Relaxed structures: amorphous Al47Ca40Si13 oxide

A learned potential made each cell by melting and quenching, and DFT then relaxed it at 0 K.

A cell of the glass, with its volume free (Al20Ca17O57Si5), relaxed in r2SCAN+rVV10:
99
Lattice="10.8348 0 0 0 10.8348 0 0 0 10.8348" pbc="T T T"
Al 1.426 3.829 0.041
Si 4.186 2.652 0.278
O 5.512 3.7 0.263
O 1.022 5.473 0.43
O 7.584 2.117 0.663
O 3.026 3.685 0.728
O 6.359 7.823 0.736
O 0.462 2.594 0.758
Ca 0.643 0.285 0.872
Si 0.149 6.711 0.942
O 0.956 8.111 0.995
Al 2.669 8.587 1.192
O 4.498 1.589 1.462
O 2.585 10.318 1.462
Ca 7.861 6.299 1.556
O 6.563 10.389 1.683
O 8.754 4.198 1.754
Ca 4.119 5.482 1.817
Al 7.141 3.381 1.858
O 8.508 8.645 1.932
Si 6.882 8.853 1.925
Ca 8.409 0.718 2.283
O 10.333 6.32 2.405
O 3.429 7.62 2.425
Al 3.657 0.392 2.5
O 6.24 4.874 2.46
O 10.617 0.746 2.854
Ca 1.233 2.709 3.028
Al 9.5 4.902 3.17
O 7.121 2.335 3.291
O 6.365 8.248 3.349
O 4.388 9.997 3.486
O 2.921 4.398 3.705
Al 4.58 8.173 3.665
O 2.843 1.276 3.793
Ca 9.753 7.976 3.883
O 8.221 5.885 3.953
O 10.39 3.775 4.074
O 4.769 6.337 4.111
Al 6.427 5.579 4.161
Al 10.298 0.282 4.491
O 8.542 0.06 4.645
Al 3.088 5.853 4.624
Ca 4.138 2.845 4.747
Ca 6.323 10.26 4.73
Al 7.046 2.648 4.974
O 1.65 6.788 4.955
O 0.261 9.632 4.978
O 6.189 4.169 5.213
Ca 2.731 10.091 5.229
O 4.378 8.514 5.427
Al 10.21 3.039 5.633
O 0.084 1.43 5.665
O 5.924 1.505 5.759
O 8.469 2.9 6.004
O 6.613 6.735 6.195
O 9.419 7.865 6.152
O 3.586 6.093 6.483
Al 4.943 7.299 6.545
Al 10.694 9.004 6.591
O 0.455 3.829 6.701
Al 1.921 6.97 6.662
O 7.005 9.435 6.825
O 3.626 2.594 6.949
Al 7.831 7.877 6.888
Ca 8.247 0.727 6.985
Ca 7.488 4.748 7.034
O 1.549 8.665 7.055
Al 4.921 1.46 7.386
O 4.161 10.649 7.378
Ca 1.461 1.952 7.62
O 9.874 9.943 7.876
O 1.348 6.148 8.046
Al 5.726 9.843 8.006
O 4.865 8.082 8.141
Ca 3.524 4.499 8.186
Al 0.414 4.723 8.155
O 6.332 0.819 8.277
O 9.821 1.655 8.52
O 5.838 4.278 8.459
O 8.074 7.26 8.526
O 9.587 4.75 8.713
Ca 2.743 9.487 8.795
Si 10.329 0.21 9.029
O 1.483 3.69 9.142
O 1.111 0.183 9.202
Al 8.819 6.056 9.499
O 4.109 1.959 9.684
O 6.189 9.443 9.678
Si 5.969 4.829 9.959
Al 5.195 7.919 10.053
O 4.958 6.077 10.177
O 7.507 5.2 10.334
Ca 8.367 8.888 10.25
Ca 9.299 2.968 10.46
O 9.604 10.701 10.451
Ca 6.106 0.712 10.581
O 3.588 8.435 10.556
O 9.654 6.899 10.779

A cell of the glass, with its volume free (Al20Ca17O59Si6), relaxed in r2SCAN+rVV10:
102
Lattice="11.1254 0 0 0 11.1254 0 0 0 11.1254" pbc="T T T"
O 5.599 10.48 0.04
Al 1.776 4.114 0.206
O 3.295 4.997 0.35
Al 7.349 6.553 0.543
O 9.072 6.643 0.497
O 8.762 10.09 1.051
Ca 7.165 0.384 1.234
O 4.427 7.366 1.209
Al 4.301 10.561 1.203
O 2.622 10.358 1.291
O 5.458 3.466 1.393
O 4.595 1.068 1.726
O 10.973 0.659 1.811
Ca 1.837 8.388 1.833
O 1.285 3.832 1.865
O 7.004 7.26 2.11
Ca 1.948 1.506 2.213
Al 9.994 10.394 2.232
Ca 4.34 5.224 2.422
Si 4.935 2.381 2.526
Al 5.476 7.985 2.465
O 10.946 8.931 2.546
Ca 9.381 7.24 2.743
O 5.042 9.714 2.679
O 3.715 3.09 3.235
Al 1.213 4.786 3.329
O 2.404 6.125 3.283
O 10.72 5.464 3.365
O 6.231 2.046 3.495
O 8.325 3.531 3.453
O 9.149 10.575 3.824
O 4.886 7.222 3.94
Al 3.895 10.056 4.023
O 2.808 0.336 4.144
O 2.652 8.796 4.056
Si 6.909 3.392 4.238
O 5.837 4.584 4.226
Al 9.454 4.652 4.238
Al 3.188 7.185 4.419
Ca 0.745 10.092 4.447
Ca 9.26 1.607 4.835
O 1.649 3.965 4.844
O 8.532 6.035 4.767
O 0.016 0.798 5.406
Al 9.002 9.79 5.395
O 10.072 3.645 5.528
Ca 3.854 3.847 5.453
Ca 6.48 6.553 5.483
O 4.512 10.314 5.683
O 7.282 2.94 5.774
O 7.686 8.661 5.76
O 10.476 8.87 5.836
Al 3.252 0.509 5.869
O 3.178 6.851 6.115
Al 0.553 3.761 6.209
O 4.023 1.941 6.405
O 8.516 0.052 6.502
Ca 9.773 6.586 6.514
O 0.591 5.408 6.916
O 1.995 10.772 6.862
Al 0.62 0.86 6.999
Ca 6.029 1.043 7.013
O 5.919 4.781 7.223
O 1.09 2.499 7.345
Al 7.515 3.996 7.275
Al 2.197 5.941 7.263
Ca 3.572 8.979 7.282
Al 7.368 8.999 7.44
O 6.257 7.636 7.741
O 3.222 4.623 7.818
O 8.633 5.198 7.831
Ca 0.204 9.079 7.868
Al 9.024 10.957 8.187
O 10.794 0.124 8.316
O 7.518 2.559 8.329
O 8.949 9.158 8.288
O 6.63 10.337 8.291
O 1.917 7.278 8.396
Al 4.799 4.818 8.535
O 4.317 0.498 8.675
Ca 3.019 2.313 8.731
Si 5.686 7.643 9.257
O 4.587 8.835 9.323
O 4.704 6.339 9.523
Al 5.297 10.484 9.459
O 10.82 7.601 9.581
O 8.601 0.599 9.723
Si 8.22 2.179 9.735
O 5.043 3.552 9.74
Si 1.104 6.868 9.801
Ca 9.647 5.214 9.877
O 9.515 3.003 10.171
O 0.876 5.293 10.191
O 6.862 7.685 10.35
Ca 9.026 8.658 10.551
Ca 10.989 1.335 10.717
O 1.767 2.494 10.665
O 7.06 2.308 10.924
O 2.12 7.483 10.904
Si 6.047 3.615 11.011
O 6.856 5.002 11.036
Al 3.644 6.605 11.006

A cell of the glass, with its volume free (Al20Ca17O59Si6), relaxed in r2SCAN+rVV10:
102
Lattice="11.0003 0 0 0 11.0003 0 0 0 11.0003" pbc="T T T"
O 1.686 0.453 0.27
Ca 1.367 5.93 0.328
O 0.811 8.343 0.43
O 7.449 6.15 0.476
O 5.831 8.374 0.631
Al 7.406 7.745 1.126
O 8.942 8.56 1.08
O 3.268 9.039 1.339
Al 9.051 10.318 1.328
Ca 9.425 2.904 1.366
O 10.396 0.568 1.484
O 3.613 1.705 1.461
O 0.054 4.503 1.511
Al 5.434 2.126 1.597
O 5.646 3.823 1.719
O 2.955 4.827 1.677
O 7.448 10.75 1.824
Al 1.681 8.539 1.905
Al 4.726 8.336 1.953
Ca 6.817 5.295 2.689
O 4.665 6.731 2.714
O 10.326 6.885 2.69
O 2.038 7.017 2.74
Si 10.365 5.259 2.777
Si 3.248 5.902 2.837
O 8.921 4.537 2.935
O 7.415 7.575 2.933
Al 0.063 10.941 2.991
Ca 3.447 10.927 2.985
O 5.596 1.19 3.063
O 1.332 9.758 3.118
Al 9.119 8.079 3.181
O 5.209 9.477 3.178
O 9.618 9.883 3.194
Al 6.472 10.73 3.273
Ca 2.262 3.133 3.423
O 0.329 1.408 3.863
O 0.395 5.043 4.063
O 3.251 5.087 4.273
O 3.033 1.316 4.684
Ca 0.699 7.461 4.786
O 9.384 7.918 4.962
O 6.953 10.413 4.973
Ca 5.578 8.235 5.069
O 3.158 7.552 5.403
Al 0.119 1.931 5.495
O 9.821 3.191 5.464
Ca 9.236 10.066 5.514
Al 0.066 4.444 5.646
Al 3.58 5.897 5.824
O 3.956 10.06 5.855
Si 3.593 0.664 6.029
O 1.275 3.201 5.97
Al 6.534 0.468 6.328
O 5.255 5.926 6.257
O 5.017 1.295 6.512
O 7.929 1.453 6.482
O 10.732 0.628 6.583
Al 8.49 3.077 6.581
O 7.467 4.449 6.616
O 10.639 5.799 6.636
Ca 8.41 6.648 6.597
Al 2.94 8.818 6.574
O 1.261 9.281 6.568
O 6.709 8.186 7.057
O 2.559 5.561 7.222
O 2.518 0.781 7.292
Al 1.014 10.782 7.439
Al 5.933 4.793 7.451
O 8.977 9.437 7.691
Ca 2.493 3.364 7.953
O 6.677 10.725 8.007
O 9.379 2.927 8.105
O 4.772 3.682 8.115
Si 7.408 9.222 8.072
O 3.412 8.255 8.199
Ca 9.172 0.635 8.417
Al 10.826 5.945 8.365
Al 2.606 6.698 8.565
Ca 5.087 1.633 8.871
O 6.545 5.559 8.959
O 9.235 6.425 8.956
O 0.948 7.083 9.012
O 0.322 4.416 9.134
O 0.48 10.608 9.107
Ca 5.399 7.426 9.438
Si 10.066 3.42 9.468
O 7.28 8.73 9.592
Al 8.003 5.559 9.942
Ca 9.984 8.546 9.905
O 3.103 2.504 9.997
O 3.423 6.175 10.011
Ca 2.39 9.412 10.145
O 4.028 0.04 10.261
O 10.56 2.123 10.267
O 8.906 4.091 10.389
O 9.289 10.696 10.534
Al 10.997 0.471 10.709
Ca 4.489 4.305 10.822
Ca 6.342 10.538 10.819
Si 3.096 1.207 10.973
O 6.037 1.756 10.966

A cell of the glass, with its volume free (Al20Ca17O57Si5), relaxed in r2SCAN+rVV10:
99
Lattice="10.9379 0 0 0 10.9379 0 0 0 10.9379" pbc="T T T"
Ca 7.473 3.134 0.073
O 3.537 5.934 0.378
O 8.879 7.404 0.501
O 0.203 2.814 0.732
Al 9.811 8.912 0.667
O 8.516 4.878 0.795
Al 1.973 5.346 0.841
O 4.357 8.649 0.751
Al 6.037 0.267 0.911
O 6.612 6.787 1.322
Si 8.155 6.265 1.449
O 0.743 6.352 1.494
O 0.853 0.042 1.683
O 4.511 0.659 1.714
O 6.625 9.723 1.668
O 7.092 1.536 1.767
Al 5.737 8.23 1.804
Ca 2.861 10.061 1.934
Ca 4.422 2.919 1.97
O 2.312 4.095 2.078
Al 0.747 3.31 2.306
O 10.119 8.751 2.38
O 9.637 1.368 2.48
Al 0.52 7.647 2.62
Si 0.131 0.663 2.958
Si 8.113 1.399 3.023
O 8.671 6.329 3.032
O 2.028 8.301 3.15
O 10.634 4.294 3.314
O 1.002 1.976 3.487
O 5.465 8.126 3.5
Ca 5.525 10.438 3.856
O 7.883 0.094 3.968
Si 9.84 5.567 3.959
O 7.916 2.602 4.124
Ca 8.655 8.598 4.06
O 4.603 5.361 4.16
O 0.059 6.74 4.153
O 10.731 10.728 4.247
O 5.036 2.393 4.338
O 3.319 10.394 4.324
Ca 2.216 5.649 4.466
Al 5.047 6.966 4.719
Al 2.546 8.887 4.729
Ca 10.094 2.86 5.147
Al 4.561 3.955 5.168
Ca 2.888 1.452 5.288
Al 6.594 2.456 5.318
O 9.228 4.999 5.305
O 3.484 7.532 5.335
O 6.912 9.424 5.491
O 2.898 3.755 5.661
Al 7.868 10.856 5.79
O 1.131 9.03 5.852
Al 0.076 10.51 5.946
O 9.509 7.752 6.052
O 5.968 3.819 6.24
O 6.049 6.929 6.211
O 6.778 1.116 6.417
Al 0.322 7.489 6.367
O 1.01 0.939 6.509
O 1.414 6.164 6.634
O 9.383 10.572 6.599
Ca 7.681 5.284 6.941
Al 6.312 8.578 6.877
O 9.116 2.776 7.01
Ca 3.811 6.993 7.567
O 3.498 1.281 7.746
Al 9.128 8.069 7.728
O 4.871 9.004 7.681
Ca 1.962 4.282 7.759
O 7.622 8.963 8.043
Al 1.79 1.049 8.089
O 10.909 8.161 8.138
Ca 5.29 2.731 8.325
O 3.99 4.622 8.528
Si 8.936 3.108 8.551
O 8.603 6.649 8.6
O 7.415 3.684 8.773
Ca 7.95 0.095 8.966
O 1.155 2.348 9.027
O 10.065 4.189 9.078
Ca 4.13 10.426 9.06
O 1.538 10.563 9.099
Al 1.147 8.857 9.304
O 2.73 8.085 9.35
O 9.098 1.893 9.639
O 5.184 6.723 9.635
Ca 7.148 7.707 9.936
O 6.011 0.488 10.1
Al 0.389 3.471 10.088
Al 4.608 5.064 10.108
Ca 10.323 6.247 10.082
O 1.352 4.914 10.186
Al 3.842 7.48 10.54
O 9.075 10.13 10.633
Ca 10.815 0.677 10.668
O 0.392 8.564 10.816
O 5.273 3.677 10.915

A cell of the glass, with its volume free (Al20Ca17O59Si6), relaxed in r2SCAN+rVV10:
102
Lattice="11.0498 0 0 0 11.0498 0 0 0 11.0498" pbc="T T T"
Ca 1.277 3.998 0.154
O 4.472 10.274 0.373
O 9.873 8.974 0.816
O 9.308 1.8 0.878
O 9.191 5.999 1.065
O 2.379 9.046 1.095
O 4.076 4.559 1.171
Ca 3.915 2.282 1.348
Si 5.617 5.174 1.257
Ca 8.256 10.637 1.436
O 6.697 4.011 1.547
O 6.263 0.97 1.551
Al 8.964 7.719 1.59
Ca 3.079 6.769 1.723
Si 3.731 9.722 1.704
O 7.402 8.451 1.774
O 1.695 2.448 1.855
Ca 0.919 10.753 1.881
O 0.109 4.405 2.421
O 4.582 8.523 2.379
O 5.663 6.12 2.621
Al 9.726 5.437 2.708
O 3.278 10.937 2.68
Al 6.133 7.834 2.788
Si 5.986 1.303 3.135
Ca 9.314 2.211 3.11
Si 1.146 3.299 3.111
O 9.34 7.114 3.278
O 4.836 2.428 3.365
O 9.291 0.012 3.514
O 1.7 6.829 3.551
O 0.472 9.472 3.624
O 7.289 1.873 3.913
Ca 6.581 4.144 3.858
O 5.578 10.962 3.883
O 2.273 4.095 3.996
O 8.913 4.47 3.96
O 0.349 2.315 4.146
Al 1.567 8.379 4.356
O 6.704 7.969 4.454
Al 3.888 10.7 4.512
Al 10.309 10.186 4.646
O 3.1 9.101 4.743
Al 1.671 5.579 4.768
Al 8.425 7.653 4.766
O 2.673 0.879 5.172
Ca 7.456 10.821 5.178
Ca 3.762 2.867 5.351
O 9.133 9.118 5.434
O 0.176 5.171 5.543
Al 1.025 1.486 5.572
Al 9.483 4.941 5.614
O 5.619 4.053 5.784
O 0.115 0.051 5.893
O 2.796 6.217 6.017
O 8.721 6.465 6.006
Ca 4.81 7.894 6.011
O 0.968 8.141 6.084
O 4.677 10.373 6.213
Ca 2.264 10.246 6.775
O 1.304 2.465 7.029
O 9.371 3.82 6.964
Si 2.012 7.262 7.014
Si 5.646 3.74 7.368
O 7.282 10.918 7.393
Ca 9.767 8.039 7.534
O 4.408 2.637 7.571
Al 5.695 10.182 7.628
Ca 0.298 4.364 7.806
O 3.01 8.283 7.761
O 5.954 8.471 7.806
O 6.893 2.908 7.94
O 1.142 6.41 8.068
O 5.408 5.125 8.168
Al 8.528 3.152 8.33
O 2.507 0.523 8.716
Al 1.582 1.997 8.734
Al 8.231 11.006 8.836
O 9.488 9.811 8.93
Al 4.086 1.606 8.991
Ca 6.677 6.809 9.02
O 4.943 10.991 8.999
O 8.992 1.56 9.063
O 8.86 6.963 9.332
O 0.236 2.633 9.654
O 2.799 2.934 9.656
O 0.752 8.471 9.739
O 8.55 4.14 9.793
Al 1.045 6.762 9.811
Ca 2.91 9.492 9.828
Ca 4.04 4.89 9.864
O 11.012 5.421 10.118
Al 9.294 5.623 10.325
Al 10.516 9.501 10.309
Al 10.188 1.512 10.438
O 5.113 1.943 10.446
O 7.349 10.977 10.379
Al 5.669 0.248 10.682
O 2.413 6.205 10.702
O 0.078 0.054 10.774
Ca 7.336 2.62 11.022
O 5.778 6.034 10.956

A cell of the glass, with its volume free (Al20Ca17O57Si5), relaxed in r2SCAN+rVV10:
99
Lattice="10.9002 0 0 0 10.9002 0 0 0 10.9002" pbc="T T T"
O 8.689 10.396 0.036
Ca 2.848 9.656 0.12
O 3.051 2.497 0.228
O 9.61 4.889 0.569
Ca 10.42 9.031 0.639
O 8.73 2.174 0.694
Ca 5.365 3.084 0.716
O 6.236 6.781 0.807
Al 0.352 5.231 0.967
O 0.602 6.965 0.98
Al 5.314 8.34 1.034
Al 8.036 0.631 1.188
Ca 2.952 6.327 1.224
O 6.337 1.102 1.271
Al 8.668 3.72 1.469
O 7.021 4.37 1.593
O 3.675 8.288 1.635
O 3.635 0.171 1.762
Al 2.822 1.761 1.849
Si 6.274 5.721 2.131
Al 5.358 0.031 2.201
O 6.128 9.355 2.201
O 1.2 1.669 2.395
O 4.718 5.398 2.449
O 0.91 4.812 2.586
O 0.552 9.482 2.588
O 8.683 0.093 2.718
O 3.95 2.783 2.77
O 9.247 3.573 3.155
O 7.162 6.386 3.284
Ca 0.087 7.253 3.29
Al 10.067 10.188 3.411
Ca 2.847 9.405 3.5
Al 10.776 4.097 3.814
O 2.216 6.937 3.84
O 5.349 0.631 3.89
Ca 3.095 4.724 4.02
Ca 7.226 8.463 4.049
Al 1.01 1.458 4.096
Al 5.025 2.385 4.101
O 9.443 8.765 4.247
Ca 8.282 1.649 4.363
O 6.53 3.109 4.372
O 10.545 0.479 4.643
O 2.506 0.707 4.665
O 0.901 3.089 4.812
Ca 7.814 4.8 4.756
O 10.237 5.449 4.889
O 5.134 8.949 4.942
Al 5.55 10.579 5.374
O 3.945 2.775 5.534
Al 2.152 7.325 5.513
O 7.272 10.794 5.715
O 2.62 8.952 5.815
Si 3.204 1.351 5.986
O 0.446 7.479 6.021
O 9.065 3.009 6.065
O 6.38 6.949 6.142
O 3.493 6.399 6.219
Al 4.802 7.703 6.177
Ca 10.16 9.71 6.22
Si 10.473 6.152 6.362
O 4.455 0.446 6.501
O 9.028 6.526 7.008
Ca 0.347 3.07 7.088
O 2.115 1.525 7.159
O 7.204 4.524 7.172
Al 7.542 0.35 7.403
Si 8.228 3.247 7.434
Al 7.318 6.275 7.396
O 0.407 5.299 7.458
Al 2.697 9.201 7.554
O 1.001 10.107 7.608
O 7.16 2.041 7.719
O 4.415 8.551 7.684
Ca 5.162 3.312 7.883
O 9.13 10.801 7.941
O 6.448 10.339 8.349
Ca 2.655 5.959 8.539
O 9.323 3.425 8.61
Al 1.709 0.533 8.657
O 3.025 3.695 8.707
O 1.941 8.059 8.727
Al 4.93 9.774 8.834
O 3.282 10.538 8.849
Al 0.484 8.989 8.934
O 7.069 6.735 9.056
Ca 9.67 5.702 9.325
O 1.064 2.059 9.419
O 9.992 8.085 9.389
Ca 7.893 9.016 9.441
Ca 9.742 1.283 9.802
O 5.814 4.259 9.782
Si 2.15 3.21 9.967
Al 5.758 5.976 10.057
O 0.817 10.334 10.091
O 4.08 6.415 10.162
O 5.189 9.234 10.45
O 1.388 4.549 10.576
